Relaxed surfaces of Mn2Fe3Ga3 (Pmmm)

Miller indices refer to the conventional cell with roughly a = 3.6 Å, b = 3.7 Å, c = 7.6 Å. A slab's termination, or an adsorbate's site, needn't be the most stable one. Unless it was free, the lattice is the bulk crystal's, which may come from another functional.

A (112) slab (12 Fe, 12 Ga and 8 Mn atoms, net moment 58.6 μB), relaxed in r2SCAN:
32
Lattice="5.1826 0 0 0.0906 9.2915 0 0 0 20.8395" pbc="T T F"
Ga 5.133 0.047 6.937
Ga 3.832 2.456 6.921
Mn 2.531 0.154 7.116
Mn 5.155 4.768 7.112
Ga 2.54 4.892 7.115
Fe 1.252 2.448 7.227
Fe 1.247 7.065 7.313
Fe 3.911 7.092 7.366
Ga 1.195 1.005 9.311
Fe 3.797 1.034 9.313
Mn 2.529 3.341 9.3
Ga 5.113 3.419 9.349
Ga 2.577 7.937 9.326
Fe 1.252 5.688 9.359
Fe 3.853 5.671 9.357
Mn 5.174 8.034 9.39
Mn 5.101 1.88 11.45
Ga 2.515 1.977 11.514
Fe 1.239 4.243 11.483
Fe 3.84 4.225 11.481
Ga 5.161 6.495 11.491
Mn 2.563 6.572 11.539
Fe 1.295 8.879 11.527
Ga 3.897 8.909 11.528
Fe 1.181 2.822 13.474
Fe 3.844 2.849 13.527
Fe 3.84 7.466 13.612
Mn 2.47 0.468 13.723
Ga 2.552 5.022 13.724
Mn 5.12 5.145 13.727
Ga 5.051 0.575 13.902
Ga 1.26 7.457 13.918

A (112) slab with H added as an adsorbate (24 Fe, 24 Ga, 1 H and 16 Mn atoms, net moment 117 μB), relaxed in r2SCAN with the first 32 atoms held:
65
Lattice="-10.3651 0 0 5.092 -9.2915 0 0 0 20.8395" pbc="T T F"
Ga -0.14 -9.244 5.687
Ga 5.043 -9.244 5.687
Ga -1.441 -6.835 5.671
Ga 3.742 -6.835 5.671
Mn -2.742 -9.138 5.866
Mn 2.44 -9.138 5.866
Mn -5.301 -4.523 5.862
Mn -0.118 -4.523 5.862
Ga -7.916 -4.4 5.865
Ga -2.733 -4.4 5.865
Fe -4.021 -6.844 5.977
Fe 1.162 -6.844 5.977
Fe -6.545 -2.2 6.116
Fe -4.026 -2.227 6.063
Fe -1.363 -2.2 6.116
Fe 1.157 -2.227 6.063
Ga -4.078 -8.287 8.061
Fe -1.476 -8.258 8.063
Ga 1.105 -8.287 8.061
Fe 3.706 -8.258 8.063
Mn -2.744 -5.95 8.05
Mn 2.439 -5.95 8.05
Ga -5.342 -5.873 8.099
Ga -0.16 -5.873 8.099
Fe -6.603 -3.621 8.107
Fe -4.022 -3.603 8.109
Fe -1.42 -3.621 8.107
Fe 1.161 -3.603 8.109
Ga -7.879 -1.355 8.076
Ga -2.696 -1.355 8.076
Mn -5.282 -1.258 8.14
Mn -0.099 -1.258 8.14
Mn -5.353 -7.408 10.212
Mn -0.18 -7.412 10.21
Ga -2.761 -7.316 10.247
Fe -6.62 -5.064 10.228
Fe -4.031 -5.059 10.247
Fe -1.424 -5.075 10.244
Fe 1.152 -5.047 10.232
Ga -5.293 -2.798 10.24
Ga -0.11 -2.796 10.246
Ga 2.418 -7.319 10.265
Mn -7.894 -2.723 10.292
Mn -2.709 -2.724 10.28
Fe -9.16 -0.411 10.288
Ga -6.564 -0.386 10.283
Fe -3.981 -0.42 10.277
Ga -1.382 -0.383 10.273
Fe 1.064 -6.468 12.225
Fe -4.063 -6.493 12.269
Fe -1.479 -6.45 12.312
Fe -6.611 -6.446 12.272
Fe -6.624 -1.821 12.365
Fe -1.437 -1.831 12.355
Mn -2.809 -8.831 12.459
Mn 2.368 -8.823 12.476
Ga -7.906 -4.275 12.488
Mn -5.338 -4.151 12.469
Ga -2.719 -4.246 12.462
Mn -0.153 -4.143 12.485
Ga -5.419 -8.736 12.623
Ga -0.233 -8.736 12.643
Ga -9.192 -1.831 12.683
Ga -4.02 -1.842 12.667
H -2.79 -7.182 13.28

A (112) slab with H added as an adsorbate (24 Fe, 24 Ga, 1 H and 16 Mn atoms, net moment 117.3 μB), relaxed in r2SCAN with the first 32 atoms held:
65
Lattice="-10.3651 0 0 5.092 -9.2915 0 0 0 20.8395" pbc="T T F"
Ga -0.14 -9.244 5.687
Ga 5.043 -9.244 5.687
Ga -1.441 -6.835 5.671
Ga 3.742 -6.835 5.671
Mn -2.742 -9.138 5.866
Mn 2.44 -9.138 5.866
Mn -5.301 -4.523 5.862
Mn -0.118 -4.523 5.862
Ga -7.916 -4.4 5.865
Ga -2.733 -4.4 5.865
Fe -4.021 -6.844 5.977
Fe 1.162 -6.844 5.977
Fe -6.545 -2.2 6.116
Fe -4.026 -2.227 6.063
Fe -1.363 -2.2 6.116
Fe 1.157 -2.227 6.063
Ga -4.078 -8.287 8.061
Fe -1.476 -8.258 8.063
Ga 1.105 -8.287 8.061
Fe 3.706 -8.258 8.063
Mn -2.744 -5.95 8.05
Mn 2.439 -5.95 8.05
Ga -5.342 -5.873 8.099
Ga -0.16 -5.873 8.099
Fe -6.603 -3.621 8.107
Fe -4.022 -3.603 8.109
Fe -1.42 -3.621 8.107
Fe 1.161 -3.603 8.109
Ga -7.879 -1.355 8.076
Ga -2.696 -1.355 8.076
Mn -5.282 -1.258 8.14
Mn -0.099 -1.258 8.14
Mn -5.357 -7.411 10.195
Mn -0.164 -7.418 10.213
Fe -6.605 -5.059 10.22
Fe -1.431 -5.066 10.235
Fe -4.036 -5.045 10.228
Fe 1.161 -5.048 10.244
Ga -5.294 -2.792 10.244
Ga -2.748 -7.313 10.278
Ga 2.413 -7.305 10.281
Ga -0.108 -2.8 10.254
Mn -7.892 -2.72 10.283
Mn -2.711 -2.723 10.282
Fe -9.162 -0.413 10.275
Ga -6.564 -0.386 10.277
Fe -3.977 -0.419 10.271
Ga -1.378 -0.378 10.279
Fe -4.087 -6.463 12.219
Fe -6.628 -6.428 12.263
Fe -1.435 -6.437 12.337
Fe 1.068 -6.445 12.298
Fe -1.44 -1.834 12.349
Fe -6.625 -1.829 12.362
Mn -2.819 -8.825 12.477
Mn 2.359 -8.812 12.455
Ga -2.731 -4.254 12.468
Ga -7.894 -4.249 12.465
Mn -5.338 -4.144 12.485
Mn -0.16 -4.131 12.5
Ga -0.239 -8.742 12.633
Ga -5.424 -8.712 12.651
Ga -9.207 -1.837 12.667
Ga -4.017 -1.834 12.67
H -0.166 -5.75 13.376

A (112) slab (24 Fe, 24 Ga and 16 Mn atoms, net moment 117.4 μB), relaxed in r2SCAN with the first 32 atoms held:
64
Lattice="-10.3651 0 0 5.092 -9.2915 0 0 0 20.8395" pbc="T T F"
Ga -0.14 -9.244 5.687
Ga 5.043 -9.244 5.687
Ga -1.441 -6.835 5.671
Ga 3.742 -6.835 5.671
Mn -2.742 -9.138 5.866
Mn 2.44 -9.138 5.866
Mn -5.301 -4.523 5.862
Mn -0.118 -4.523 5.862
Ga -7.916 -4.4 5.865
Ga -2.733 -4.4 5.865
Fe -4.021 -6.844 5.977
Fe 1.162 -6.844 5.977
Fe -6.545 -2.2 6.116
Fe -4.026 -2.227 6.063
Fe -1.363 -2.2 6.116
Fe 1.157 -2.227 6.063
Ga -4.078 -8.287 8.061
Fe -1.476 -8.258 8.063
Ga 1.105 -8.287 8.061
Fe 3.706 -8.258 8.063
Mn -2.744 -5.95 8.05
Mn 2.439 -5.95 8.05
Ga -5.342 -5.873 8.099
Ga -0.16 -5.873 8.099
Fe -6.603 -3.621 8.107
Fe -4.022 -3.603 8.109
Fe -1.42 -3.621 8.107
Fe 1.161 -3.603 8.109
Ga -7.879 -1.355 8.076
Ga -2.696 -1.355 8.076
Mn -5.282 -1.258 8.14
Mn -0.099 -1.258 8.14
Mn -5.355 -7.414 10.203
Mn -0.171 -7.415 10.202
Fe -6.615 -5.065 10.231
Fe -1.431 -5.067 10.233
Fe -4.033 -5.049 10.234
Fe 1.152 -5.048 10.234
Ga -5.293 -2.797 10.244
Ga -0.109 -2.797 10.244
Ga -2.757 -7.317 10.267
Ga 2.425 -7.316 10.263
Mn -7.892 -2.721 10.29
Mn -2.71 -2.724 10.291
Fe -9.159 -0.414 10.281
Ga -6.559 -0.383 10.284
Fe -3.976 -0.414 10.277
Ga -1.375 -0.384 10.282
Fe -4.093 -6.471 12.229
Fe 1.093 -6.469 12.229
Fe -6.614 -6.442 12.279
Fe -1.425 -6.442 12.282
Fe -6.614 -1.828 12.361
Fe -1.431 -1.829 12.36
Mn -2.805 -8.823 12.483
Mn 2.378 -8.825 12.476
Ga -7.902 -4.265 12.48
Ga -2.719 -4.271 12.48
Mn -5.335 -4.147 12.485
Mn -0.153 -4.145 12.486
Ga -5.408 -8.719 12.662
Ga -0.223 -8.721 12.658
Ga -9.194 -1.834 12.671
Ga -4.013 -1.838 12.668
